Relaxed structures from a DFT study of gaseous GaMe2(SiH3); name: dimethyl(silyl)gallium

They can include metastable forms and fragments. An ion may have rearranged or come apart. Learned potentials proposed many of the starting structures.

The neutral form of GaMe2(SiH3) (2 C, 1 Ga, 9 H and 1 Si atoms, singlet), relaxed in ωB97X-D3(BJ):
13
pbc="F F F"
Ga 0.047 -0.004 0.127
C 1.54 -1.118 0.773
H 2.396 -0.477 1.046
H 1.241 -1.65 1.692
H 1.884 -1.861 0.039
C -0.654 1.381 1.344
H 0.148 2.094 1.599
H -1.499 1.947 0.927
H -0.978 0.92 2.292
Si -0.877 -0.278 -2.076
H -2.36 -0.119 -2.087
H -0.325 0.767 -2.989
H -0.563 -1.601 -2.687

The cation of GaMe2(SiH3) (2 C, 1 Ga, 9 H and 1 Si atoms, charge +1, doublet), relaxed in ωB97X-D3(BJ):
13
pbc="F F F"
Ga 0.292 0.114 0.535
C 1.711 -1.191 0.58
H 2.395 -0.955 1.411
H 1.286 -2.195 0.734
H 2.272 -1.188 -0.366
C -0.74 1.609 1.184
H -0.209 2.076 2.029
H -0.889 2.355 0.39
H -1.725 1.256 1.526
Si -1.004 -0.447 -1.812
H -2.42 -0.201 -1.47
H -0.338 0.606 -2.61
H -0.63 -1.839 -2.131

The anion of GaMe2(SiH3) (2 C, 1 Ga, 9 H and 1 Si atoms, charge -1, doublet), relaxed in ωB97X-D3(BJ):
13
pbc="F F F"
Ga -0.398 -0.46 0.405
C 1.479 -1.139 0.789
H 2.229 -0.383 0.485
H 1.619 -1.332 1.867
H 1.703 -2.073 0.246
C -0.731 1.29 1.384
H 0.019 2.046 1.082
H -1.732 1.702 1.168
H -0.648 1.155 2.477
Si -0.789 -0.233 -1.987
H -2.185 0.207 -2.351
H 0.06 0.733 -2.796
H -0.626 -1.513 -2.768
